Relaxed structures from a DFT study of Se on N's site at the I2 stacking fault on (0001) in GaN (P63mc)

They can include metastable forms and reference structures, such as a clean host or a free molecule. Learned potentials proposed many of the starting structures, and made any amorphous part.

A guest at one site (Ga120N119Se, charge +1), relaxed in r2SCAN:
240
Lattice="9.551 -5.5143 0 0 11.0286 0 -1.5918 -0.9191 25.9299" pbc="T T T"
Ga 0.001 0 -0.002
N 4.775 -2.757 1.943
N 7.961 -2.757 1.948
N 3.184 -0.001 1.948
N 6.368 0 1.944
N 1.591 2.758 1.948
N 4.776 2.757 1.943
N 7.959 2.758 1.948
N 0 5.514 1.943
N 3.184 5.514 1.944
N 6.368 5.514 1.948
N 1.593 8.272 1.948
N 0.001 0 1.95
Ga 6.366 -3.675 2.574
Ga 1.592 -0.919 2.581
Ga 4.778 -0.92 2.576
Ga 7.96 -0.917 2.576
Ga 0 1.838 2.581
Ga 3.186 1.839 2.574
Ga 6.366 1.837 2.576
Ga 1.592 4.598 2.576
Ga 4.774 4.594 2.576
Ga 7.96 4.595 2.581
Ga 0 7.351 2.574
Ga 3.186 7.351 2.576
N 6.364 -3.674 4.526
N 1.593 -0.919 4.539
N 4.78 -0.921 4.529
N 7.96 -0.914 4.529
N 0 1.839 4.539
N 3.188 1.841 4.526
N 6.364 1.836 4.529
N 1.592 4.6 4.529
N 4.772 4.593 4.529
N 7.959 4.595 4.539
N 0 7.348 4.526
N 3.188 7.35 4.529
Ga 4.775 -2.756 5.165
Ga 7.951 -2.751 5.151
Ga 0 0 5.165
Ga 3.193 0.005 5.151
Ga 6.368 0 5.165
Ga 7.959 2.747 5.151
Ga 1.601 2.763 5.151
Ga 4.777 2.758 5.165
Ga 0 5.513 5.165
Ga 3.184 5.514 5.165
Ga 6.359 5.519 5.151
Ga 1.593 8.261 5.151
N 4.774 -2.756 7.123
N 7.944 -2.745 7.104
N 0 0 7.143
N 3.202 0.008 7.104
N 6.368 0 7.122
N 7.958 2.738 7.104
N 1.608 2.769 7.104
N 4.778 2.758 7.123
N 0 5.512 7.123
N 3.184 5.515 7.122
N 6.35 5.522 7.104
N 1.594 8.252 7.104
Ga 1.633 -0.942 7.691
Ga 0 1.885 7.691
Ga 7.919 4.572 7.691
Ga 6.365 -3.674 7.752
Ga 4.782 -0.92 7.755
Ga 7.958 -0.913 7.755
Ga 3.187 1.84 7.752
Ga 6.364 1.834 7.755
Ga 1.594 4.601 7.755
Ga 4.77 4.594 7.755
Ga 0 7.349 7.752
Ga 3.188 7.348 7.755
N 6.368 -3.676 9.716
N 1.637 -0.944 9.651
N 4.779 -0.92 9.715
N 7.96 -0.916 9.715
N 3.184 1.838 9.716
N 6.366 1.837 9.714
N 0.001 1.889 9.651
N 1.593 4.598 9.715
N 4.773 4.594 9.714
N 7.916 4.57 9.651
N 0.001 7.353 9.716
N 3.187 7.351 9.715
Ga 0 0 9.94
Ga 7.95 -2.75 10.347
Ga 3.195 0.005 10.347
Ga 6.368 0 10.344
Ga 7.958 2.746 10.347
Ga 1.602 2.764 10.347
Ga 3.184 5.515 10.344
Ga 6.357 5.519 10.347
Ga 1.594 8.26 10.347
Ga 4.773 -2.755 10.352
Ga 4.779 2.759 10.352
Ga 0 5.511 10.352
N 4.764 -2.75 12.313
N 7.921 -2.697 12.316
Se 0.001 0 12.283
N 3.255 0.004 12.317
N 6.368 0 12.303
N 7.927 2.694 12.316
N 1.631 2.817 12.317
N 4.788 2.764 12.313
N 0 5.5 12.313
N 3.184 5.515 12.303
N 6.297 5.518 12.317
N 1.625 8.208 12.317
Ga 3.182 -1.836 12.972
Ga 6.324 -1.799 12.968
Ga 4.832 0.938 12.968
Ga 7.948 0.862 12.968
Ga 0 3.673 12.972
Ga 3.228 3.715 12.968
Ga 6.37 3.678 12.972
Ga 1.604 6.376 12.968
Ga 4.72 6.452 12.968
Ga 7.672 -4.429 13.085
Ga 1.88 1.085 13.085
Ga 0 8.859 13.085
N 3.179 -1.835 14.919
N 6.354 -1.833 14.922
N 4.787 0.928 14.922
N 7.962 0.905 14.922
N 0 3.671 14.919
N 3.197 3.681 14.922
N 6.372 3.679 14.919
N 1.59 6.42 14.922
N 4.765 6.443 14.922
N 7.921 -4.573 14.98
N 1.631 0.941 14.98
N 0 9.146 14.98
Ga 6.326 -3.652 15.624
Ga 1.599 -0.923 15.582
Ga 4.769 -0.908 15.577
Ga 7.954 -0.93 15.577
Ga 0 1.846 15.582
Ga 6.38 1.839 15.577
Ga 3.226 1.862 15.624
Ga 1.598 4.584 15.577
Ga 4.783 4.606 15.577
Ga 7.953 4.591 15.582
Ga 0 7.304 15.624
Ga 3.171 7.353 15.577
N 6.356 -3.669 17.549
N 1.591 -0.918 17.522
N 4.773 -0.915 17.521
N 7.958 -0.924 17.521
N 0 1.837 17.522
N 3.196 1.845 17.549
N 6.373 1.839 17.521
N 1.594 4.59 17.521
N 4.779 4.599 17.521
N 7.961 4.596 17.522
N 0 7.339 17.549
N 3.179 7.353 17.521
Ga 7.958 -4.594 18.17
Ga 3.183 -1.837 18.171
Ga 6.363 -1.83 18.18
Ga 1.594 0.92 18.17
Ga 4.785 0.919 18.18
Ga 7.955 0.911 18.18
Ga 0 3.675 18.171
Ga 3.189 3.684 18.18
Ga 6.369 3.677 18.171
Ga 1.597 6.426 18.18
Ga 4.767 6.433 18.18
Ga 0 9.189 18.17
N 7.959 -4.595 20.113
N 3.184 -1.838 20.114
N 6.367 -1.835 20.119
N 1.592 0.919 20.113
N 4.779 0.919 20.119
N 7.958 0.917 20.119
N 0 3.676 20.114
N 3.185 3.679 20.119
N 6.368 3.676 20.113
N 1.594 6.431 20.119
N 4.773 6.433 20.119
N 0 9.19 20.113
Ga 6.367 -3.676 20.757
Ga 1.592 -0.919 20.757
Ga 4.774 -0.919 20.762
Ga 7.96 -0.92 20.762
Ga 0 1.838 20.757
Ga 3.184 1.838 20.757
Ga 6.369 1.839 20.762
Ga 1.592 4.594 20.762
Ga 4.777 4.595 20.762
Ga 7.96 4.596 20.757
Ga 0 7.352 20.757
Ga 3.183 7.353 20.762
N 6.368 -3.676 22.702
N 1.592 -0.919 22.702
N 4.775 -0.919 22.705
N 7.96 -0.919 22.705
N 0 1.838 22.702
N 3.184 1.838 22.702
N 6.368 1.839 22.705
N 1.592 4.595 22.705
N 4.777 4.595 22.705
N 7.96 4.595 22.702
N 0 7.353 22.702
N 3.184 7.353 22.705
Ga 7.96 -4.595 23.342
Ga 3.183 -1.837 23.343
Ga 6.367 -1.839 23.342
Ga 1.592 0.919 23.342
Ga 4.776 0.92 23.342
Ga 7.96 0.919 23.343
Ga 0 3.675 23.343
Ga 3.184 3.676 23.342
Ga 6.369 3.677 23.345
Ga 1.591 6.434 23.342
Ga 4.776 6.434 23.343
Ga 0 9.191 23.342
N 7.96 -4.596 25.29
N 3.183 -1.837 25.29
N 6.367 -1.839 25.29
N 1.592 0.919 25.29
N 4.776 0.92 25.29
N 7.96 0.92 25.291
N 0.001 3.675 25.29
N 3.185 3.677 25.29
N 6.369 3.677 25.292
N 1.591 6.434 25.29
N 4.776 6.433 25.291
N 0 9.191 25.29
Ga 3.184 -3.676 25.923
Ga 6.368 -3.676 25.926
Ga 1.592 -0.919 25.926
Ga 4.776 -0.919 25.924
Ga 0 1.838 25.926
Ga 3.184 1.838 25.923
Ga 6.368 1.839 25.926
Ga -1.592 4.595 25.923
Ga 1.592 4.595 25.924
Ga 4.776 4.595 25.926
Ga 0.001 7.353 25.926

A guest at one site (Ga120N119Se, charge +1), relaxed in r2SCAN:
240
Lattice="9.551 -5.5143 0 0 11.0286 0 -1.5918 -0.9191 25.9299" pbc="T T T"
Ga 4.776 -2.756 0.006
Ga 7.961 -2.757 0.006
Ga 0.002 0.001 0.005
Ga 3.184 0.001 0.005
Ga 6.367 0.001 0.004
Ga 1.593 2.757 0.005
Ga 4.776 2.757 0.004
Ga 7.959 2.757 0.006
Ga 0.002 5.514 0.006
Ga 3.184 5.514 0.004
Ga 6.367 5.514 0.006
Ga 1.592 8.273 0.006
N 4.777 -2.756 1.952
N 7.961 -2.757 1.952
N 0.001 0 1.953
N 3.184 0 1.953
N 6.368 0 1.951
N 1.593 2.757 1.953
N 4.776 2.757 1.951
N 7.959 2.757 1.952
N 0.001 5.515 1.952
N 3.184 5.514 1.951
N 6.368 5.514 1.952
N 1.592 8.273 1.952
Ga 6.368 -3.676 2.586
Ga 1.593 -0.919 2.588
Ga 4.777 -0.919 2.588
Ga 7.96 -0.919 2.586
Ga 0.001 1.838 2.588
Ga 3.185 1.839 2.588
Ga 6.368 1.838 2.586
Ga 1.593 4.596 2.588
Ga 4.776 4.595 2.586
Ga 7.96 4.595 2.588
Ga 0.001 7.353 2.586
Ga 3.184 7.353 2.586
N 6.369 -3.676 4.536
N 1.593 -0.919 4.539
N 4.778 -0.919 4.539
N 7.96 -0.919 4.535
N 0 1.839 4.539
N 3.185 1.839 4.539
N 6.368 1.838 4.535
N 1.593 4.597 4.539
N 4.776 4.595 4.535
N 7.959 4.595 4.539
N 0.001 7.353 4.536
N 3.184 7.353 4.535
Ga 4.777 -2.759 5.168
Ga 7.958 -2.756 5.169
Ga 0 0 5.168
Ga 3.186 0 5.168
Ga 6.371 0.001 5.168
Ga 1.593 2.759 5.168
Ga 4.778 2.758 5.169
Ga 7.959 2.755 5.168
Ga -0.001 5.516 5.168
Ga 3.186 5.516 5.168
Ga 6.366 5.515 5.168
Ga 1.593 8.269 5.169
N 4.778 -2.762 7.12
N 7.957 -2.755 7.123
N -0.003 -0.002 7.123
N 3.188 -0.002 7.123
N 6.374 0.002 7.12
N 1.593 2.762 7.123
N 4.78 2.759 7.123
N 7.958 2.752 7.12
N -0.003 5.519 7.12
N 3.188 5.519 7.12
N 6.362 5.516 7.12
N 1.593 8.268 7.123
Ga 1.593 -0.923 7.742
Ga 4.788 -0.925 7.737
Ga -0.003 1.841 7.742
Ga 3.188 1.841 7.742
Ga 1.593 4.609 7.737
Ga 7.948 4.589 7.737
Ga 6.369 -3.678 7.757
Ga 7.962 -0.918 7.757
Ga 6.367 1.836 7.757
Ga 4.774 4.596 7.757
Ga -0.001 7.354 7.757
Ga 3.186 7.354 7.757
N 6.372 -3.681 9.716
N 1.593 -0.92 9.701
N 4.802 -0.933 9.689
N 7.967 -0.92 9.716
N -0.001 1.839 9.701
N 3.186 1.839 9.701
N 6.364 1.833 9.716
N 1.593 4.625 9.689
N 4.77 4.594 9.716
N 7.934 4.581 9.689
N -0.002 7.359 9.716
N 3.187 7.359 9.716
Ga 4.783 -2.76 10.344
Ga 7.961 -2.757 10.345
Ga -0.032 -0.019 10.275
Ga 3.217 -0.019 10.275
Ga 6.375 -0.004 10.344
Ga 1.593 2.796 10.275
Ga 4.775 2.757 10.345
Ga 7.953 2.754 10.344
Ga 0.001 5.523 10.344
Ga 3.184 5.523 10.344
Ga 6.361 5.51 10.344
Ga 1.593 8.273 10.345
N -0.04 -0.023 12.238
N 3.225 -0.023 12.238
N 1.593 2.804 12.238
N 4.781 -2.757 12.306
N 7.961 -2.757 12.312
N 6.37 -0.004 12.306
N 4.775 2.757 12.312
N 7.955 2.758 12.306
N 0.003 5.519 12.306
N 3.182 5.519 12.306
N 6.366 5.511 12.306
N 1.593 8.273 12.312
Ga 1.592 0.919 12.555
Ga 7.949 -4.592 12.939
Ga 3.187 -1.848 12.939
Ga 4.787 0.923 12.939
Ga 7.96 0.919 12.936
Ga -0.007 3.684 12.939
Ga 3.192 3.684 12.939
Ga 4.776 6.434 12.936
Ga -0.002 9.18 12.939
Ga 6.367 -1.837 12.952
Ga 6.369 3.677 12.952
Ga 1.592 6.432 12.952
N 7.889 -4.594 14.91
N 3.219 -1.9 14.91
N 6.356 -1.831 14.914
Se 1.592 0.919 14.88
N 4.847 0.921 14.91
N 7.96 0.919 14.893
N -0.036 3.738 14.91
N 3.221 3.738 14.91
N 6.38 3.683 14.914
N 1.592 6.42 14.914
N 4.776 6.434 14.893
N -0.034 9.129 14.91
Ga 6.312 -3.662 15.564
Ga 4.773 -0.917 15.576
Ga 7.919 -0.877 15.564
Ga 6.424 1.853 15.564
Ga 1.592 4.592 15.576
Ga 4.817 4.637 15.564
Ga 7.963 4.598 15.576
Ga -0.015 7.297 15.564
Ga 3.2 7.297 15.564
Ga 1.592 -1.255 15.678
Ga -0.291 2.007 15.678
Ga 3.476 2.007 15.678
N 6.361 -3.673 17.516
N 4.772 -0.916 17.523
N 7.954 -0.914 17.516
N 6.375 1.841 17.516
N 1.592 4.591 17.523
N 4.782 4.601 17.516
N 7.964 4.598 17.523
N -0.001 7.345 17.516
N 3.186 7.345 17.516
N 1.592 -0.962 17.569
N -0.037 1.86 17.569
N 3.222 1.86 17.569
Ga 1.592 0.919 18.142
Ga 7.933 -4.604 18.2
Ga 3.206 -1.856 18.2
Ga 6.368 -1.838 18.171
Ga 4.803 0.91 18.2
Ga 7.96 0.919 18.177
Ga -0.005 3.705 18.2
Ga 3.19 3.705 18.2
Ga 6.368 3.677 18.171
Ga 1.592 6.434 18.171
Ga 4.776 6.434 18.177
Ga -0.021 9.172 18.2
N 7.953 -4.599 20.131
N 3.191 -1.842 20.131
N 6.369 -1.839 20.114
N 1.593 0.919 20.091
N 4.783 0.916 20.131
N 7.96 0.919 20.118
N 0 3.685 20.131
N 3.185 3.685 20.131
N 6.367 3.676 20.114
N 1.593 6.435 20.114
N 4.776 6.434 20.118
N -0.006 9.187 20.131
Ga 6.364 -3.673 20.771
Ga 1.592 -0.917 20.757
Ga 4.782 -0.922 20.775
Ga 7.956 -0.917 20.771
Ga 0.002 1.838 20.757
Ga 3.183 1.838 20.757
Ga 6.372 1.841 20.771
Ga 1.592 4.602 20.775
Ga 4.781 4.598 20.771
Ga 7.954 4.592 20.775
Ga 0.001 7.348 20.771
Ga 3.184 7.348 20.771
N 6.367 -3.675 22.711
N 1.592 -0.917 22.701
N 4.777 -0.92 22.713
N 7.958 -0.918 22.711
N 0.002 1.838 22.701
N 3.183 1.838 22.701
N 6.369 1.84 22.711
N 1.592 4.597 22.713
N 4.778 4.596 22.711
N 7.959 4.595 22.713
N 0.001 7.351 22.711
N 3.184 7.351 22.711
Ga 3.183 -1.838 23.35
Ga 1.592 0.919 23.349
Ga 4.775 0.92 23.35
Ga 0 3.675 23.35
Ga 3.185 3.675 23.35
Ga 7.961 -4.594 23.35
Ga 6.368 -1.838 23.356
Ga 7.96 0.919 23.355
Ga 6.368 3.677 23.357
Ga 1.593 6.434 23.356
Ga 4.776 6.434 23.355
Ga 0.002 9.191 23.35
N 7.961 -4.595 25.295
N 3.183 -1.838 25.294
N 6.368 -1.838 25.299
N 1.592 0.919 25.293
N 4.776 0.92 25.294
N 7.96 0.919 25.298
N 0 3.675 25.294
N 3.185 3.676 25.294
N 6.368 3.677 25.299
N 1.593 6.434 25.299
N 4.776 6.434 25.298
N 0.001 9.191 25.295

A guest at one site (Ga120N119Se, charge +1), relaxed in r2SCAN:
240
Lattice="9.551 -5.5143 0 0 11.0286 0 -1.5918 -0.9191 25.9299" pbc="T T T"
N 4.776 -2.763 1.937
N 7.956 -2.755 1.937
N -0.003 -0.003 1.933
N 3.184 -0.003 1.946
N 6.372 -0.003 1.933
N 1.591 2.757 1.946
N 4.778 2.757 1.946
N 7.964 2.759 1.937
N -0.004 5.516 1.937
N 3.184 5.518 1.933
N 6.372 5.516 1.937
N 1.593 8.266 1.937
Ga 6.368 -3.677 2.572
Ga 1.584 -0.926 2.558
Ga 4.785 -0.926 2.558
Ga 7.96 -0.92 2.573
Ga -0.009 1.833 2.558
Ga 3.184 1.837 2.569
Ga 6.378 1.833 2.558
Ga 1.592 4.605 2.558
Ga 4.777 4.605 2.558
Ga 7.96 4.594 2.573
Ga 0.001 7.352 2.572
Ga 3.184 7.352 2.573
N 6.368 -3.677 4.529
N 1.576 -0.932 4.512
N 4.792 -0.932 4.512
N 7.958 -0.919 4.532
N -0.018 1.83 4.512
N 3.184 1.837 4.545
N 6.386 1.83 4.512
N 1.589 4.615 4.512
N 4.779 4.615 4.512
N 7.961 4.595 4.532
N 0 7.352 4.529
N 3.184 7.351 4.532
Ga 3.184 -0.046 5.095
Ga 1.553 2.779 5.095
Ga 4.815 2.779 5.095
Ga 4.777 -2.765 5.162
Ga 7.953 -2.755 5.162
Ga 0.001 -0.001 5.163
Ga 6.367 0 5.163
Ga 7.966 2.759 5.162
Ga -0.005 5.518 5.162
Ga 3.184 5.513 5.163
Ga 6.373 5.518 5.162
Ga 1.591 8.264 5.162
N 4.773 -2.765 7.121
N 7.954 -2.752 7.121
N 0.01 0.005 7.13
N 3.184 -0.049 7.051
N 6.357 0.005 7.13
N 1.55 2.781 7.051
N 4.818 2.781 7.051
N 7.965 2.762 7.121
N -0.007 5.516 7.121
N 3.184 5.502 7.13
N 6.375 5.516 7.121
N 1.594 8.263 7.121
Ga 3.184 1.837 7.353
Ga 6.367 -3.677 7.753
Ga 1.595 -0.931 7.755
Ga 4.773 -0.931 7.755
Ga 7.953 -0.916 7.76
Ga -0.009 1.845 7.755
Ga 6.376 1.845 7.755
Ga 1.581 4.598 7.755
Ga 4.787 4.598 7.755
Ga 7.966 4.598 7.76
Ga 3.184 7.344 7.76
Ga 0 7.352 7.753
N 6.367 -3.677 9.71
N 1.566 -0.985 9.723
N 4.802 -0.985 9.723
N 7.943 -0.91 9.72
N -0.07 1.848 9.723
Se 3.184 1.838 9.698
N 6.437 1.848 9.723
N 7.975 4.604 9.72
N 1.548 4.65 9.723
N 4.819 4.65 9.723
N 3.184 7.333 9.72
N 0 7.352 9.71
Ga 4.786 -2.817 10.372
Ga 7.903 -2.737 10.372
Ga 0.008 0.004 10.37
Ga 6.359 0.004 10.37
Ga 8.016 2.777 10.372
Ga 3.184 5.505 10.37
Ga -0.046 5.552 10.372
Ga 6.414 5.552 10.372
Ga 1.582 8.212 10.372
Ga 3.184 -0.333 10.499
Ga 1.304 2.923 10.499
Ga 5.063 2.923 10.499
N 4.773 -2.772 12.327
N 7.948 -2.748 12.327
N 0.007 0.003 12.32
N 6.361 0.003 12.32
N 7.97 2.767 12.327
N -0.014 5.518 12.327
N 3.184 5.506 12.32
N 6.382 5.518 12.327
N 1.595 8.256 12.327
N 3.184 -0.046 12.392
N 1.553 2.779 12.392
N 4.815 2.779 12.392
Ga 7.968 -4.586 12.978
Ga 3.184 -1.889 13.03
Ga 6.354 -1.836 12.978
Ga 1.584 0.914 12.99
Ga 4.783 0.914 12.99
Ga 7.951 0.929 12.978
Ga -0.044 3.701 13.03
Ga 3.184 3.684 12.99
Ga 6.411 3.701 13.03
Ga 1.587 6.42 12.978
Ga 4.78 6.42 12.978
Ga 0.013 9.192 12.978
N 7.964 -4.592 14.924
N 6.362 -1.837 14.924
N 1.592 0.918 14.931
N 4.776 0.918 14.931
N 7.955 0.922 14.924
N 3.184 3.675 14.931
N 1.591 6.427 14.924
N 4.777 6.427 14.924
N 0.006 9.192 14.924
N 3.184 -1.855 14.956
N -0.013 3.683 14.956
N 6.381 3.683 14.956
Ga 6.368 -3.677 15.573
Ga 1.593 -0.921 15.584
Ga 4.775 -0.921 15.584
Ga 7.946 -0.912 15.588
Ga 0 1.838 15.584
Ga 3.184 1.837 15.581
Ga 6.368 1.838 15.584
Ga 1.591 4.594 15.584
Ga 4.777 4.594 15.584
Ga 7.973 4.602 15.588
Ga 3.184 7.336 15.588
Ga 0 7.352 15.573
N 6.368 -3.677 17.518
N 1.593 -0.92 17.524
N 4.776 -0.92 17.524
N 7.955 -0.917 17.527
N 0.001 1.837 17.524
N 3.184 1.837 17.522
N 6.368 1.838 17.524
N 1.592 4.594 17.524
N 4.776 4.594 17.524
N 7.965 4.597 17.527
N 3.184 7.346 17.527
N 0.001 7.352 17.518
Ga 7.96 -4.594 18.168
Ga 3.184 -1.841 18.165
Ga 6.366 -1.84 18.168
Ga 1.593 0.918 18.168
Ga 4.776 0.918 18.167
Ga 7.96 0.921 18.167
Ga -0.001 3.676 18.165
Ga 3.184 3.675 18.167
Ga 6.37 3.677 18.165
Ga 1.59 6.431 18.168
Ga 4.778 6.431 18.167
Ga 0.003 9.189 18.168
N 7.96 -4.595 20.111
N 3.184 -1.839 20.11
N 6.367 -1.84 20.111
N 1.593 0.918 20.112
N 4.776 0.918 20.111
N 7.96 0.919 20.111
N 0 3.675 20.11
N 3.184 3.675 20.111
N 6.369 3.676 20.11
N 1.592 6.432 20.111
N 4.777 6.432 20.111
N 0.002 9.189 20.111
Ga 7.96 -0.92 20.749
Ga 6.368 1.838 20.749
Ga 4.777 4.594 20.749
Ga 7.961 4.595 20.75
Ga 3.185 7.351 20.749
Ga 6.368 -3.677 20.751
Ga 1.593 -0.92 20.751
Ga 4.776 -0.92 20.75
Ga 0.001 1.838 20.751
Ga 3.184 1.837 20.751
Ga 1.592 4.594 20.75
Ga 0.001 7.352 20.751
N 6.369 -3.677 22.698
N 1.593 -0.919 22.698
N 4.776 -0.92 22.698
N 7.96 -0.92 22.696
N 0.001 1.837 22.698
N 3.184 1.837 22.699
N 6.368 1.837 22.696
N 1.593 4.594 22.698
N 4.776 4.594 22.696
N 7.961 4.595 22.698
N 0.001 7.352 22.698
N 3.185 7.352 22.696
Ga 7.96 -4.596 23.334
Ga 3.184 -1.839 23.333
Ga 6.368 -1.839 23.331
Ga 1.593 0.918 23.335
Ga 4.776 0.919 23.333
Ga 7.96 0.918 23.331
Ga 0 3.675 23.333
Ga 3.185 3.675 23.333
Ga 6.368 3.675 23.331
Ga 1.593 6.433 23.331
Ga 4.776 6.432 23.331
Ga 0.001 9.19 23.334
N 7.96 -4.595 25.285
N 3.184 -1.84 25.285
N 6.369 -1.839 25.28
N 1.593 0.918 25.287
N 4.777 0.919 25.285
N 7.96 0.918 25.281
N 0 3.675 25.285
N 3.185 3.675 25.285
N 6.368 3.675 25.28
N 1.593 6.433 25.28
N 4.776 6.433 25.281
N 0.001 9.189 25.285
Ga 6.366 -3.675 25.914
Ga 1.593 -0.92 25.918
Ga 4.778 -0.921 25.911
Ga 7.958 -0.919 25.914
Ga 0 1.838 25.918
Ga 3.185 1.838 25.918
Ga 6.37 1.839 25.914
Ga 1.593 4.596 25.911
Ga 4.779 4.596 25.914
Ga 7.958 4.594 25.911
Ga 0.001 7.349 25.914
Ga 3.184 7.349 25.914
